Relaxed structures: Pm-3m Pd3Sn(110) on Pnma Ca3AsN(100)

3 cells of Pd3Sn(110) on 1 of Ca3AsN(100), with [1-11] along [001]; the film is strained by −2.9% and −3.1% in the plane and +3.6% along its normal. The learned potential PET-MAD placed the film on the substrate, for up to three pairs of terminations. DFT then relaxed up to 6 Å on each side of the interface, with the rest of the substrate held and the rest of the film rigid, and the same atoms of each slab alone.

The interface (14 As, 42 Ca, 14 N, 45 Pd and 15 Sn atoms), relaxed in r2SCAN+rVV10:
130
Lattice="6.6993 0 0 0 9.4959 0 0 0 50.4" pbc="T T F"
Ca 5.583 0.003 6.908
Ca 1.184 4.774 6.994
Ca 3.209 2.331 8.087
N 3.094 4.74 8.121
Ca 3.469 7.116 8.12
N 3.674 9.48 8.052
As 0.074 2.322 8.314
As 0.004 7.115 8.34
Ca 5.177 4.609 9.509
Ca 1.653 9.379 9.714
Ca 4.991 0.146 9.918
Ca 1.873 4.861 10.1
As 3.349 2.382 11.409
Ca 0.226 2.372 11.494
N 6.664 4.745 11.498
Ca 6.502 7.112 11.454
As 3.325 7.176 11.529
N 0.008 9.489 11.512
Ca 4.825 0.17 12.942
Ca 4.825 4.578 12.942
Ca 1.475 4.918 13.341
Ca 1.475 9.326 13.341
As 6.693 2.374 14.728
N 3.35 0 14.814
Ca 3.116 2.374 14.843
N 3.35 4.748 14.814
Ca 3.583 7.122 14.785
As 0.006 7.122 14.9
Ca 5.224 0.17 16.287
Ca 5.224 4.578 16.287
Ca 1.874 4.918 16.686
Ca 1.874 9.326 16.686
As 3.356 2.374 18.073
Ca 6.466 7.122 18.13
N 0 0 18.159
Ca 0.234 2.374 18.188
N 0 4.748 18.159
As 3.343 7.122 18.245
Ca 4.825 0.17 19.632
Ca 4.825 4.578 19.632
Ca 1.475 4.918 20.031
Ca 1.475 9.326 20.031
As 6.693 2.374 21.418
N 3.35 0 21.504
Ca 3.116 2.374 21.534
N 3.35 4.748 21.504
Ca 3.583 7.122 21.475
As 0.006 7.122 21.59
Ca 5.224 0.17 22.977
Ca 5.224 4.578 22.977
Ca 1.874 4.918 23.376
Ca 1.874 9.326 23.376
As 3.363 2.377 24.827
N 0.002 4.742 24.843
Ca 6.478 7.14 24.778
N 0.017 9.492 24.837
Ca 0.171 2.364 24.885
As 3.358 7.11 24.882
Ca 4.809 4.732 26.251
Ca 1.74 9.335 26.509
Ca 5.048 0.137 26.623
Ca 1.607 4.853 26.622
As 6.606 7.101 27.866
As 0.092 2.155 27.954
N 3.166 0.022 28.324
N 3.481 4.824 28.323
Ca 3.165 2.39 28.431
Ca 3.795 7.264 28.579
Ca 5.782 4.494 29.152
Pd 1.562 5.857 29.261
Ca 1.085 9.199 29.546
Pd 5.868 1.892 30.435
Pd 3.669 0.205 30.465
Pd 1.398 3.353 30.578
Pd 3.613 4.949 30.606
Pd 6.005 6.892 30.579
Sn 3.63 2.59 31.938
Pd 3.557 7.387 31.891
Pd 1.359 1.035 32.01
Pd 5.855 4.276 32.013
Sn 1.367 5.824 31.98
Sn 5.772 9.058 32.083
Pd 3.575 0.278 33.406
Pd 5.821 1.891 33.408
Pd 1.383 3.444 33.437
Pd 3.592 5.026 33.405
Pd 5.805 6.641 33.413
Pd 1.356 8.17 33.396
Sn 1.357 1.073 34.903
Pd 3.601 2.657 34.882
Sn 5.823 4.253 34.896
Pd 1.354 5.824 34.878
Sn 3.584 7.401 34.871
Pd 5.825 8.998 34.893
Pd 3.59 0.286 36.332
Pd 5.823 1.868 36.332
Pd 1.357 3.451 36.332
Pd 3.59 5.034 36.332
Pd 5.823 6.616 36.332
Pd 1.357 8.199 36.332
Pd 1.357 1.077 37.795
Sn 3.59 2.66 37.795
Pd 5.823 4.242 37.795
Sn 1.357 5.825 37.795
Pd 3.59 7.407 37.795
Sn 5.823 8.99 37.795
Pd 3.592 0.286 39.244
Pd 5.824 1.869 39.245
Pd 1.359 3.451 39.244
Pd 3.591 5.034 39.245
Pd 5.825 6.617 39.244
Pd 1.358 8.199 39.245
Sn 1.357 1.077 40.69
Pd 3.591 2.658 40.693
Sn 5.823 4.242 40.69
Pd 1.357 5.823 40.693
Sn 3.59 7.408 40.69
Pd 5.824 8.988 40.693
Pd 3.592 0.287 42.162
Pd 5.82 1.865 42.162
Pd 1.359 3.452 42.162
Pd 3.587 5.03 42.162
Pd 5.825 6.617 42.162
Pd 1.354 8.196 42.162
Pd 1.356 1.075 43.546
Sn 3.588 2.658 43.535
Pd 5.822 4.241 43.546
Sn 1.355 5.823 43.535
Pd 3.589 7.406 43.546
Sn 5.821 8.988 43.535

The slab of Pnma Ca3AsN(100) alone (14 As, 42 Ca and 14 N atoms), relaxed in r2SCAN+rVV10:
70
Lattice="6.6993 0 0 0 9.4959 0 0 0 35.84" pbc="T T F"
Ca 5.583 0.003 6.666
Ca 1.184 4.774 6.752
Ca 3.209 2.331 7.845
N 3.674 9.48 7.81
N 3.094 4.74 7.88
Ca 3.469 7.116 7.879
As 0.074 2.322 8.073
As 0.004 7.115 8.098
Ca 5.177 4.609 9.267
Ca 1.653 9.379 9.472
Ca 4.991 0.146 9.676
Ca 1.873 4.861 9.858
As 3.349 2.382 11.168
Ca 6.502 7.112 11.213
Ca 0.226 2.372 11.252
N 6.664 4.745 11.256
As 3.325 7.176 11.288
N 0.008 9.489 11.271
Ca 4.825 0.17 12.7
Ca 4.825 4.578 12.7
Ca 1.475 4.918 13.099
Ca 1.475 9.326 13.099
As 6.693 2.374 14.487
Ca 3.583 7.122 14.543
N 3.35 0 14.572
Ca 3.116 2.374 14.602
N 3.35 4.748 14.572
As 0.006 7.122 14.658
Ca 5.224 0.17 16.046
Ca 5.224 4.578 16.046
Ca 1.874 4.918 16.445
Ca 1.874 9.326 16.445
As 3.356 2.374 17.832
N 0 0 17.918
Ca 0.234 2.374 17.947
N 0 4.748 17.918
Ca 6.466 7.122 17.888
As 3.343 7.122 18.003
Ca 4.825 0.17 19.391
Ca 4.825 4.578 19.391
Ca 1.475 4.918 19.79
Ca 1.475 9.326 19.79
As 6.693 2.374 21.177
Ca 3.583 7.122 21.233
N 3.35 0 21.263
Ca 3.116 2.374 21.292
N 3.35 4.748 21.263
As 0.006 7.122 21.349
Ca 5.224 0.17 22.736
Ca 5.224 4.578 22.736
Ca 1.874 4.918 23.135
Ca 1.874 9.326 23.135
N 6.691 0.005 24.589
As 3.365 2.323 24.575
Ca 0.192 2.384 24.628
N 0.028 4.749 24.601
Ca 6.48 7.125 24.582
As 3.342 7.122 24.694
Ca 4.817 4.646 25.988
Ca 1.708 9.363 26.177
Ca 5.047 0.106 26.356
Ca 1.515 4.878 26.563
As 6.694 2.379 27.756
As 6.625 7.172 27.786
Ca 3.237 2.382 27.965
N 3.611 4.755 27.974
Ca 3.475 7.164 27.994
N 3.011 0.014 28.051
Ca 5.54 4.727 29.088
Ca 1.081 0 29.178

The strained slab of Pm-3m Pd3Sn(110) alone (45 Pd and 15 Sn atoms), relaxed in r2SCAN+rVV10:
60
Lattice="6.6993 0 0 0 9.4959 0 0 0 25.92" pbc="T T F"
Pd 3.571 0.269 6.508
Pd 5.81 1.862 6.508
Pd 1.338 3.435 6.508
Pd 3.577 5.027 6.508
Pd 5.804 6.6 6.508
Pd 1.344 8.193 6.508
Sn 3.574 2.649 7.777
Sn 1.341 5.814 7.777
Sn 5.807 8.979 7.777
Pd 1.341 1.066 7.866
Pd 5.807 4.231 7.866
Pd 3.574 7.397 7.866
Pd 3.575 0.277 9.308
Pd 5.805 1.855 9.308
Pd 1.342 3.442 9.308
Pd 3.572 5.02 9.308
Pd 5.809 6.608 9.308
Pd 1.339 8.186 9.308
Sn 1.341 1.066 10.745
Pd 3.574 2.649 10.743
Sn 5.807 4.231 10.745
Pd 1.341 5.814 10.743
Sn 3.574 7.397 10.745
Pd 5.807 8.979 10.743
Pd 3.574 0.275 12.199
Pd 5.807 1.857 12.199
Pd 1.341 3.44 12.199
Pd 3.574 5.023 12.199
Pd 5.807 6.605 12.199
Pd 1.341 8.188 12.199
Pd 1.341 1.066 13.662
Sn 3.574 2.649 13.662
Pd 5.807 4.231 13.662
Sn 1.341 5.814 13.662
Pd 3.574 7.397 13.662
Sn 5.807 8.979 13.662
Pd 3.576 0.275 15.111
Pd 5.808 1.858 15.113
Pd 1.343 3.441 15.111
Pd 3.575 5.023 15.113
Pd 5.809 6.606 15.111
Pd 1.341 8.189 15.113
Sn 1.34 1.066 16.558
Pd 3.574 2.647 16.561
Sn 5.806 4.231 16.558
Pd 1.341 5.812 16.561
Sn 3.573 7.397 16.558
Pd 5.807 8.977 16.561
Pd 3.576 0.276 18.029
Pd 5.803 1.854 18.03
Pd 1.342 3.441 18.029
Pd 3.57 5.02 18.03
Pd 5.809 6.606 18.029
Pd 1.337 8.185 18.03
Pd 1.339 1.065 19.413
Sn 3.571 2.647 19.402
Pd 5.805 4.23 19.413
Sn 1.338 5.812 19.402
Pd 3.572 7.395 19.413
Sn 5.804 8.978 19.402

The interface (14 As, 42 Ca, 14 N, 45 Pd and 15 Sn atoms), relaxed in r2SCAN+rVV10:
130
Lattice="6.6993 0 0 0 9.4959 0 0 0 50.4" pbc="T T F"
Ca 1.332 4.791 6.928
Ca 1.332 9.459 6.926
Ca 3.675 7.122 8.039
Ca 3.407 2.374 8.12
N 3.221 4.778 8.083
N 3.221 9.465 8.082
As 0.198 2.375 8.223
As 0.127 7.126 8.298
Ca 5.29 0.105 9.433
Ca 5.29 4.642 9.434
Ca 1.936 4.881 10.044
Ca 1.935 9.361 10.042
As 3.398 2.375 11.341
Ca 0.187 2.374 11.409
N 6.686 4.754 11.419
Ca 6.471 7.122 11.411
N 6.686 9.49 11.419
As 3.365 7.123 11.534
Ca 4.825 0.17 12.868
Ca 4.825 4.578 12.868
Ca 1.475 4.918 13.267
Ca 1.475 9.326 13.267
N 3.35 0 14.74
As 6.693 2.374 14.655
N 3.35 4.748 14.74
Ca 3.583 7.122 14.711
Ca 3.116 2.374 14.77
As 0.006 7.122 14.826
Ca 5.224 0.17 16.213
Ca 5.224 4.578 16.213
Ca 1.874 4.918 16.613
Ca 1.874 9.326 16.613
As 3.356 2.374 18
N 0 0 18.085
Ca 0.234 2.374 18.115
N 0 4.748 18.085
Ca 6.466 7.122 18.056
As 3.343 7.122 18.171
Ca 4.825 0.17 19.559
Ca 4.825 4.578 19.559
Ca 1.475 4.918 19.958
Ca 1.475 9.326 19.958
As 6.693 2.374 21.345
N 3.35 0 21.431
N 3.35 4.748 21.431
Ca 3.583 7.122 21.401
Ca 3.116 2.374 21.46
As 0.006 7.122 21.516
Ca 5.224 0.17 22.904
Ca 5.224 4.578 22.904
Ca 1.874 4.918 23.303
Ca 1.874 9.326 23.303
Ca 0.208 2.38 24.734
As 3.34 2.369 24.661
N 0.005 0.017 24.773
N 6.695 4.733 24.77
As 3.331 7.128 24.836
Ca 6.55 7.122 24.757
Ca 4.763 0.112 26.152
Ca 4.752 4.648 26.161
Ca 1.465 4.803 26.721
Ca 1.491 9.488 26.69
As 6.617 2.423 27.812
As 6.649 7.139 27.805
N 3.494 0.008 28.153
N 3.431 4.758 28.153
Ca 3.251 7.129 28.22
Ca 3.2 2.386 28.422
Ca 5.671 0.048 29.111
Ca 5.55 4.843 29.169
Pd 0.84 1.866 30.131
Pd 0.774 6.611 30.19
Pd 2.87 9.442 30.235
Pd 2.883 4.644 30.321
Pd 4.985 7.533 30.704
Pd 5.089 2.741 30.791
Pd 0.519 8.85 31.729
Sn 0.656 3.928 31.868
Sn 2.74 7.044 31.878
Pd 2.75 2.233 31.968
Pd 5.09 5.258 32.02
Sn 4.886 0.533 32.129
Pd 0.57 6.351 33.243
Pd 2.757 4.708 33.307
Pd 0.477 1.539 33.36
Pd 2.659 9.326 33.379
Pd 4.921 3.029 33.525
Pd 4.956 7.716 33.462
Pd 0.518 3.911 34.795
Pd 4.949 0.655 34.873
Sn 2.693 2.269 34.854
Sn 4.971 5.413 34.899
Pd 2.71 7.003 34.882
Sn 0.481 8.606 34.861
Pd 0.489 1.476 36.312
Pd 4.956 3.059 36.312
Pd 2.723 4.641 36.312
Pd 0.489 6.224 36.312
Pd 4.956 7.807 36.312
Pd 2.723 9.389 36.312
Sn 4.956 0.685 37.774
Pd 2.723 2.267 37.774
Sn 0.489 3.85 37.774
Pd 4.956 5.433 37.774
Sn 2.723 7.015 37.774
Pd 0.489 8.598 37.774
Pd 0.49 1.476 39.225
Pd 4.958 3.058 39.223
Pd 2.723 4.641 39.225
Pd 0.491 6.223 39.223
Pd 4.956 7.806 39.225
Pd 2.725 9.389 39.223
Pd 4.956 0.687 40.673
Sn 2.722 2.267 40.67
Pd 0.49 3.852 40.673
Sn 4.955 5.433 40.67
Pd 2.723 7.017 40.673
Sn 0.489 8.598 40.67
Pd 0.486 1.479 42.142
Pd 4.957 3.058 42.142
Pd 2.719 4.644 42.142
Pd 0.491 6.223 42.142
Pd 4.952 7.81 42.142
Pd 2.724 9.388 42.142
Sn 4.953 0.686 43.514
Pd 2.721 2.269 43.525
Sn 0.487 3.852 43.514
Pd 4.954 5.434 43.525
Sn 2.72 7.017 43.514
Pd 0.488 8.599 43.525

The slab of Pnma Ca3AsN(100) alone (14 As, 42 Ca and 14 N atoms), relaxed in r2SCAN+rVV10:
70
Lattice="6.6993 0 0 0 9.4959 0 0 0 35.84" pbc="T T F"
Ca 1.332 4.791 6.763
Ca 1.332 9.459 6.761
N 3.221 4.778 7.918
Ca 3.675 7.122 7.874
N 3.221 9.465 7.917
Ca 3.407 2.374 7.955
As 0.198 2.375 8.058
As 0.127 7.126 8.133
Ca 5.29 0.105 9.268
Ca 5.29 4.642 9.269
Ca 1.936 4.881 9.879
Ca 1.935 9.361 9.877
Ca 0.187 2.374 11.244
As 3.398 2.375 11.176
Ca 6.471 7.122 11.245
N 6.686 4.754 11.254
N 6.686 9.49 11.254
As 3.365 7.123 11.369
Ca 4.825 0.17 12.703
Ca 4.825 4.578 12.703
Ca 1.475 4.918 13.102
Ca 1.475 9.326 13.102
As 6.693 2.374 14.49
Ca 3.583 7.122 14.546
N 3.35 0 14.575
Ca 3.116 2.374 14.605
N 3.35 4.748 14.575
As 0.006 7.122 14.661
Ca 5.224 0.17 16.049
Ca 5.224 4.578 16.049
Ca 1.874 4.918 16.447
Ca 1.874 9.326 16.447
As 3.356 2.374 17.835
N 0 0 17.921
Ca 0.234 2.374 17.95
N 0 4.748 17.921
Ca 6.466 7.122 17.891
As 3.343 7.122 18.006
Ca 4.825 0.17 19.394
Ca 4.825 4.578 19.394
Ca 1.475 4.918 19.793
Ca 1.475 9.326 19.793
As 6.693 2.374 21.18
Ca 3.583 7.122 21.236
N 3.35 0 21.266
Ca 3.116 2.374 21.295
N 3.35 4.748 21.266
As 0.006 7.122 21.352
Ca 5.224 0.17 22.739
Ca 5.224 4.578 22.739
Ca 1.874 4.918 23.138
Ca 1.874 9.326 23.138
As 3.32 2.374 24.499
N 0.006 0.007 24.608
Ca 0.216 2.374 24.598
N 0.006 4.741 24.608
Ca 6.518 7.122 24.597
As 3.293 7.122 24.688
Ca 4.761 0.126 25.973
Ca 4.761 4.623 25.972
Ca 1.408 4.845 26.573
Ca 1.408 9.4 26.573
As 6.571 2.374 27.736
As 6.513 7.123 27.807
N 3.494 0.029 27.94
N 3.494 4.721 27.939
Ca 3.299 7.123 27.881
Ca 3.051 2.375 27.965
Ca 5.397 0.036 29.084
Ca 5.398 4.713 29.083

The interface (14 As, 42 Ca, 14 N, 45 Pd and 15 Sn atoms), relaxed in r2SCAN+rVV10:
130
Lattice="6.6993 0 0 0 9.4959 0 0 0 51.2" pbc="T T F"
Ca 1.332 4.791 6.893
Ca 1.332 9.459 6.891
N 3.221 4.778 8.048
Ca 3.675 7.122 8.004
N 3.221 9.465 8.047
Ca 3.407 2.374 8.085
As 0.198 2.375 8.188
As 0.127 7.126 8.262
Ca 5.29 0.105 9.398
Ca 5.29 4.642 9.399
Ca 1.936 4.881 10.008
Ca 1.935 9.361 10.007
As 3.398 2.375 11.305
Ca 0.187 2.374 11.374
N 6.686 4.754 11.384
Ca 6.471 7.122 11.375
N 6.686 9.49 11.384
As 3.365 7.123 11.499
Ca 4.825 0.17 12.833
Ca 4.825 4.578 12.833
Ca 1.475 4.918 13.232
Ca 1.475 9.326 13.232
As 6.693 2.374 14.619
N 3.35 0 14.705
Ca 3.116 2.374 14.734
N 3.35 4.748 14.705
Ca 3.583 7.122 14.676
As 0.006 7.122 14.791
Ca 5.224 0.17 16.178
Ca 5.224 4.578 16.178
Ca 1.874 4.918 16.577
Ca 1.874 9.326 16.577
As 3.356 2.374 17.964
Ca 6.466 7.122 18.021
N 0 0 18.05
Ca 0.234 2.374 18.079
N 0 4.748 18.05
As 3.343 7.122 18.136
Ca 4.825 0.17 19.523
Ca 4.825 4.578 19.523
Ca 1.475 4.918 19.922
Ca 1.475 9.326 19.922
As 6.693 2.374 21.309
N 3.35 0 21.395
Ca 3.116 2.374 21.424
N 3.35 4.748 21.395
Ca 3.583 7.122 21.366
As 0.006 7.122 21.481
Ca 5.224 0.17 22.868
Ca 5.224 4.578 22.868
Ca 1.874 4.918 23.267
Ca 1.874 9.326 23.267
As 3.352 2.415 24.566
N 0.008 0.02 24.704
Ca 0.241 2.376 24.683
N 0.003 4.737 24.743
As 3.347 7.107 24.739
Ca 6.521 7.129 24.709
Ca 4.741 0.184 26.094
Ca 4.748 4.622 26.128
Ca 1.4 4.813 26.701
Ca 1.343 9.431 26.738
As 6.551 2.309 27.774
As 6.463 7.105 27.766
N 3.384 0.051 27.916
Ca 3.296 7.198 27.934
N 3.429 4.757 28.079
Ca 3.04 2.339 28.304
Ca 5.491 4.585 29.252
Ca 5.084 9.433 29.383
Pd 2.79 5.358 30.048
Pd 0.505 7.233 30.129
Pd 0.606 2.435 30.181
Pd 2.869 7.998 31.362
Sn 0.713 0.107 31.533
Pd 5.022 1.801 31.533
Sn 2.816 3.25 31.607
Pd 0.556 4.878 31.597
Sn 5.033 6.522 31.609
Pd 2.844 0.872 32.945
Pd 5.112 8.877 32.886
Pd 0.591 2.473 32.983
Pd 5.053 4.122 32.997
Pd 2.832 5.678 32.954
Pd 0.639 7.278 32.974
Pd 0.606 0.131 34.445
Pd 2.831 3.288 34.43
Sn 0.602 4.884 34.449
Pd 5.078 6.502 34.432
Sn 2.859 8.056 34.427
Sn 5.069 1.721 34.461
Pd 2.836 0.93 35.888
Pd 0.601 2.521 35.892
Pd 5.068 4.105 35.892
Pd 2.838 5.685 35.88
Pd 0.612 7.258 35.889
Pd 5.073 8.852 35.892
Sn 0.605 0.143 37.343
Pd 5.071 1.725 37.343
Sn 2.838 3.308 37.343
Pd 0.605 4.891 37.343
Sn 5.071 6.473 37.343
Pd 2.838 8.056 37.343
Pd 2.838 0.934 38.806
Pd 0.605 2.517 38.806
Pd 5.071 4.099 38.806
Pd 2.838 5.682 38.806
Pd 0.605 7.265 38.806
Pd 5.071 8.847 38.806
Sn 5.067 1.726 40.247
Sn 0.601 4.892 40.247
Sn 2.834 8.057 40.247
Pd 0.614 0.137 40.26
Pd 2.848 3.302 40.26
Pd 5.081 6.468 40.26
Pd 2.814 0.952 41.727
Pd 0.593 2.526 41.661
Pd 5.047 4.117 41.727
Pd 2.826 5.691 41.661
Pd 0.581 7.283 41.727
Pd 5.059 8.857 41.661
Pd 5.051 1.739 43.096
Pd 0.585 4.905 43.096
Pd 2.818 8.07 43.096
Sn 0.655 0.107 43.204
Sn 2.888 3.272 43.204
Sn 5.121 6.438 43.204
Pd 0.677 2.464 44.387
Pd 2.91 5.629 44.387
Pd 5.143 8.794 44.387

The strained slab of Pm-3m Pd3Sn(110) alone (45 Pd and 15 Sn atoms), relaxed in r2SCAN+rVV10:
60
Lattice="6.6993 0 0 0 9.4959 0 0 0 28" pbc="T T F"
Pd 0.696 2.497 6.978
Pd 2.865 5.634 6.97
Pd 0.586 7.312 6.951
Sn 0.628 0.157 8.195
Pd 5.068 1.729 8.218
Sn 2.897 3.277 8.194
Pd 0.561 4.896 8.232
Sn 5.075 6.49 8.177
Pd 2.889 8.105 8.205
Pd 2.84 0.948 9.629
Pd 5.053 4.123 9.613
Pd 5.1 8.851 9.614
Pd 0.601 2.547 9.69
Pd 2.835 5.69 9.688
Pd 0.628 7.28 9.679
Pd 0.617 0.16 11.101
Sn 5.075 1.731 11.108
Pd 2.855 3.308 11.108
Sn 0.608 4.901 11.118
Pd 5.085 6.486 11.095
Sn 2.861 8.079 11.104
Pd 2.848 0.942 12.565
Pd 0.615 2.531 12.563
Pd 5.083 4.109 12.557
Pd 2.852 5.699 12.558
Pd 0.619 7.274 12.555
Pd 5.085 8.859 12.56
Sn 0.616 0.155 14.009
Pd 5.082 1.738 14.009
Sn 2.849 3.32 14.009
Pd 0.616 4.903 14.009
Sn 5.082 6.486 14.009
Pd 2.849 8.068 14.009
Pd 2.849 0.946 15.472
Pd 0.616 2.529 15.472
Pd 5.082 4.112 15.472
Pd 2.849 5.694 15.472
Pd 0.616 7.277 15.472
Pd 5.082 8.859 15.472
Pd 0.625 0.149 16.925
Sn 5.078 1.739 16.913
Pd 2.858 3.315 16.925
Sn 0.612 4.904 16.913
Pd 5.091 6.48 16.925
Sn 2.845 8.069 16.913
Pd 0.603 2.538 18.326
Pd 2.836 5.704 18.326
Pd 5.07 8.869 18.326
Pd 2.824 0.964 18.393
Pd 5.057 4.13 18.393
Pd 0.591 7.295 18.393
Pd 5.062 1.752 19.761
Pd 0.596 4.917 19.761
Pd 2.829 8.082 19.761
Sn 0.666 0.12 19.869
Sn 2.899 3.285 19.869
Sn 5.132 6.45 19.869
Pd 0.688 2.476 21.052
Pd 2.921 5.641 21.052
Pd 5.154 8.807 21.052
